Relaxed surfaces of SbAs (C2/m)

Miller indices refer to the conventional cell with roughly a = 11.8 Å, b = 4.0 Å, c = 4.7 Å, beta = 91.0°. A slab's termination, or an adsorbate's site, needn't be the most stable one. Unless it was free, the lattice is the bulk crystal's, which may come from another functional.

A (100) slab (6 As and 6 Sb atoms), relaxed in r2SCAN+rVV10:
12
Lattice="3.9766 0 0 0 4.683 0 0 0 28.8423" pbc="T T F"
Sb 0 3.949 7.115
As 1.988 2.163 7.394
As 1.988 1.771 9.809
Sb 0 4.654 9.915
Sb 1.988 3.766 13.015
As 0 1.975 13.213
As 0 1.594 15.63
Sb 1.988 4.485 15.827
Sb 0 3.597 18.928
As 1.988 1.798 19.034
As 1.988 1.406 21.449
Sb 0 4.303 21.727
